Relaxed structures: P4/nmm PbClF(001) on P4/nmm CaHI(001)

1 cell of PbClF(001) on 1 of CaHI(001), with [010] along [100]; the film is strained by −1.9% and −1.9% in the plane and +2.6% along its normal. The learned potential PET-MAD placed the film on the substrate, for up to three pairs of terminations. DFT then relaxed up to 6 Å on each side of the interface, with the rest of the substrate held and the rest of the film rigid, and the same atoms of each slab alone.

The interface (6 Ca, 6 Cl, 6 F, 6 H, 6 I and 6 Pb atoms), relaxed in r2SCAN+rVV10:
36
Lattice="4.0116 0 0 0 4.0116 0 0 0 60.48" pbc="T T F"
I 2.009 4.011 7.368
Ca 0.002 2.004 8.96
H 0.002 0 10.173
H 2.004 2.005 10.173
Ca 2.006 0 11.385
I 0 2.006 12.957
I 2.006 0 16.142
Ca 0 2.006 17.714
H 0 0 18.928
H 2.006 2.006 18.928
Ca 2.006 0 20.143
I 0 2.006 21.715
I 2.006 0 24.9
Ca 0.001 2.006 26.459
H 0.003 0 27.67
H 2.006 2.005 27.67
Ca 2.009 4.011 28.876
I 0.004 2.005 30.41
Cl 2.002 0.005 33.05
Pb 4.011 2.009 34.147
F 0 0.003 35.661
F 2.009 2.01 35.662
Pb 2.007 0.003 37.169
Cl 0.002 2.008 38.262
Cl 2.008 0.001 40.44
Pb 0.002 2.008 41.525
F 0.003 0.003 43.044
F 2.007 2.007 43.038
Pb 2.009 0.002 44.558
Cl 0.002 2.008 45.645
Cl 2.008 0.001 47.823
Pb 0.003 2.009 48.926
F 0.006 0.004 50.449
F 2.01 2.01 50.446
Pb 2.006 4.009 51.976
Cl 0.006 2.011 53.105

The strained slab of P4/nmm PbClF(001) alone (6 Cl, 6 F and 6 Pb atoms), relaxed in r2SCAN+rVV10:
18
Lattice="4.0116 0 0 0 4.0116 0 0 0 33.6" pbc="T T F"
Cl 2.008 0.001 6.774
Pb 0.004 2.007 7.901
F 0.009 0.007 9.412
F 2.015 2.012 9.413
Pb 2.012 0.004 10.926
Cl 0.004 2.007 12.021
Cl 2.009 0 14.198
Pb 0.004 2.006 15.283
F 0.004 0.001 16.803
F 2.009 2.006 16.797
Pb 2.01 0.001 18.317
Cl 0.004 2.007 19.404
Cl 2.009 0 21.581
Pb 0.005 2.007 22.685
F 0.007 0.002 24.208
F 2.012 2.009 24.205
Pb 2.008 4.008 25.735
Cl 0.008 2.009 26.864
